Relaxed structures from a DFT study of Ti on Mo's site in Mo (Im-3m)

They can include metastable forms and reference structures, such as a clean host or a free molecule. Learned potentials proposed many of the starting structures, and made any amorphous part.

A periodic cell (Mo215Ti), relaxed in r2SCAN:
216
Lattice="-9.4532 9.4532 9.4532 9.4532 -9.4532 9.4532 9.4532 9.4532 -9.4532" pbc="T T T"
Mo 7.87 7.87 -7.87
Mo 6.306 6.306 -6.306
Mo 9.453 6.3 -6.3
Mo 6.3 9.453 -6.3
Mo 4.727 4.727 -4.727
Mo 7.878 4.728 -4.728
Mo 11.028 4.728 -4.728
Mo 4.728 7.878 -4.728
Mo 7.879 7.879 -4.723
Mo 4.728 11.028 -4.728
Mo 6.3 3.151 -3.151
Mo 9.453 3.151 -3.151
Mo 12.606 3.151 -3.151
Mo 3.151 6.3 -3.151
Mo 6.303 6.303 -3.153
Mo 9.453 6.302 -3.15
Mo 3.151 9.453 -3.151
Mo 6.302 9.453 -3.15
Mo 3.151 12.606 -3.151
Mo 3.147 3.147 -3.147
Mo 1.583 1.583 -1.583
Mo 4.73 1.575 -1.575
Mo 7.878 1.576 -1.576
Mo 11.028 1.576 -1.576
Mo 14.176 1.575 -1.575
Mo 1.575 4.73 -1.575
Mo 4.725 4.725 -1.575
Mo 7.877 4.727 -1.576
Mo 11.029 4.727 -1.576
Mo 1.576 7.878 -1.576
Mo 4.727 7.877 -1.576
Mo 7.877 7.877 -1.575
Mo 1.576 11.028 -1.576
Mo 4.727 11.029 -1.576
Mo 1.575 14.176 -1.575
Ti 0 0 0
Mo 3.14 0 0
Mo 6.302 0 0
Mo 9.453 0 0
Mo 12.605 0 0
Mo 15.767 0 0
Mo 0 3.14 0
Mo 3.153 3.153 0
Mo 6.303 3.151 0
Mo 9.453 3.152 0
Mo 12.604 3.151 0
Mo 0 6.302 0
Mo 3.151 6.303 0
Mo 6.302 6.302 0
Mo 9.453 6.302 0
Mo 0 9.453 0
Mo 3.152 9.453 0
Mo 6.302 9.453 0
Mo 0 12.605 0
Mo 3.151 12.604 0
Mo 0 15.767 0
Mo 1.583 -1.583 1.583
Mo 4.73 -1.575 1.575
Mo 7.878 -1.576 1.576
Mo 11.028 -1.576 1.576
Mo 14.176 -1.575 1.575
Mo -1.583 1.583 1.583
Mo 1.583 1.583 1.583
Mo 4.73 1.575 1.575
Mo 7.878 1.576 1.576
Mo 11.028 1.576 1.576
Mo 14.176 1.575 1.575
Mo -1.575 4.73 1.575
Mo 1.575 4.73 1.575
Mo 4.725 4.725 1.575
Mo 7.877 4.727 1.576
Mo 11.029 4.727 1.576
Mo -1.576 7.878 1.576
Mo 1.576 7.878 1.576
Mo 4.727 7.877 1.576
Mo 7.877 7.877 1.575
Mo -1.576 11.028 1.576
Mo 1.576 11.028 1.576
Mo 4.727 11.029 1.576
Mo -1.575 14.176 1.575
Mo 1.575 14.176 1.575
Mo 3.147 -3.147 3.147
Mo 0 0 3.14
Mo -3.147 3.147 3.147
Mo 3.147 3.147 3.147
Mo 6.3 -3.151 3.151
Mo 9.453 -3.151 3.151
Mo 12.606 -3.151 3.151
Mo 3.153 0 3.153
Mo 6.303 0 3.151
Mo 9.453 0 3.152
Mo 12.604 0 3.151
Mo 0 3.153 3.153
Mo 6.3 3.151 3.151
Mo 9.453 3.151 3.151
Mo 12.606 3.151 3.151
Mo -3.151 6.3 3.151
Mo 0 6.303 3.151
Mo 3.151 6.3 3.151
Mo 6.303 6.303 3.153
Mo 9.453 6.302 3.15
Mo -3.151 9.453 3.151
Mo 0 9.453 3.152
Mo 3.151 9.453 3.151
Mo 6.302 9.453 3.15
Mo -3.151 12.606 3.151
Mo 0 12.604 3.151
Mo 3.151 12.606 3.151
Mo 4.727 -4.727 4.727
Mo 7.878 -4.728 4.728
Mo 11.028 -4.728 4.728
Mo 1.575 -1.575 4.73
Mo 4.725 -1.575 4.725
Mo 7.877 -1.576 4.727
Mo 11.029 -1.576 4.727
Mo -1.575 1.575 4.73
Mo 1.575 1.575 4.73
Mo 4.725 1.575 4.725
Mo 7.877 1.576 4.727
Mo 11.029 1.576 4.727
Mo -4.727 4.727 4.727
Mo -1.575 4.725 4.725
Mo 1.575 4.725 4.725
Mo 4.727 4.727 4.727
Mo 7.878 4.728 4.728
Mo 11.028 4.728 4.728
Mo -4.728 7.878 4.728
Mo -1.576 7.877 4.727
Mo 1.576 7.877 4.727
Mo 4.728 7.878 4.728
Mo 7.879 7.879 4.723
Mo -4.728 11.028 4.728
Mo -1.576 11.029 4.727
Mo 1.576 11.029 4.727
Mo 4.728 11.028 4.728
Mo 6.306 -6.306 6.306
Mo 9.453 -6.3 6.3
Mo 3.151 -3.151 6.3
Mo 6.303 -3.153 6.303
Mo 9.453 -3.15 6.302
Mo 0 0 6.302
Mo 3.151 0 6.303
Mo 6.302 0 6.302
Mo 9.453 0 6.302
Mo -3.151 3.151 6.3
Mo 0 3.151 6.303
Mo 3.151 3.151 6.3
Mo 6.303 3.153 6.303
Mo 9.453 3.15 6.302
Mo -6.306 6.306 6.306
Mo -3.153 6.303 6.303
Mo 0 6.302 6.302
Mo 3.153 6.303 6.303
Mo 6.306 6.306 6.306
Mo 9.453 6.3 6.3
Mo -6.3 9.453 6.3
Mo -3.15 9.453 6.302
Mo 0 9.453 6.302
Mo 3.15 9.453 6.302
Mo 6.3 9.453 6.3
Mo 7.87 -7.87 7.87
Mo 4.728 -4.728 7.878
Mo 7.879 -4.723 7.879
Mo 1.576 -1.576 7.878
Mo 4.727 -1.576 7.877
Mo 7.877 -1.575 7.877
Mo -1.576 1.576 7.878
Mo 1.576 1.576 7.878
Mo 4.727 1.576 7.877
Mo 7.877 1.575 7.877
Mo -4.728 4.728 7.878
Mo -1.576 4.727 7.877
Mo 1.576 4.727 7.877
Mo 4.728 4.728 7.878
Mo 7.879 4.723 7.879
Mo -7.87 7.87 7.87
Mo -4.723 7.879 7.879
Mo -1.575 7.877 7.877
Mo 1.575 7.877 7.877
Mo 4.723 7.879 7.879
Mo 7.87 7.87 7.87
Mo 6.3 -6.3 9.453
Mo 3.151 -3.151 9.453
Mo 6.302 -3.15 9.453
Mo 0 0 9.453
Mo 3.152 0 9.453
Mo 6.302 0 9.453
Mo -3.151 3.151 9.453
Mo 0 3.152 9.453
Mo 3.151 3.151 9.453
Mo 6.302 3.15 9.453
Mo -6.3 6.3 9.453
Mo -3.15 6.302 9.453
Mo 0 6.302 9.453
Mo 3.15 6.302 9.453
Mo 6.3 6.3 9.453
Mo 4.728 -4.728 11.028
Mo 1.576 -1.576 11.028
Mo 4.727 -1.576 11.029
Mo -1.576 1.576 11.028
Mo 1.576 1.576 11.028
Mo 4.727 1.576 11.029
Mo -4.728 4.728 11.028
Mo -1.576 4.727 11.029
Mo 1.576 4.727 11.029
Mo 4.728 4.728 11.028
Mo 3.151 -3.151 12.606
Mo 0 0 12.605
Mo 3.151 0 12.604
Mo -3.151 3.151 12.606
Mo 0 3.151 12.604
Mo 3.151 3.151 12.606
Mo 1.575 -1.575 14.176
Mo -1.575 1.575 14.176
Mo 1.575 1.575 14.176
Mo 0 0 15.767
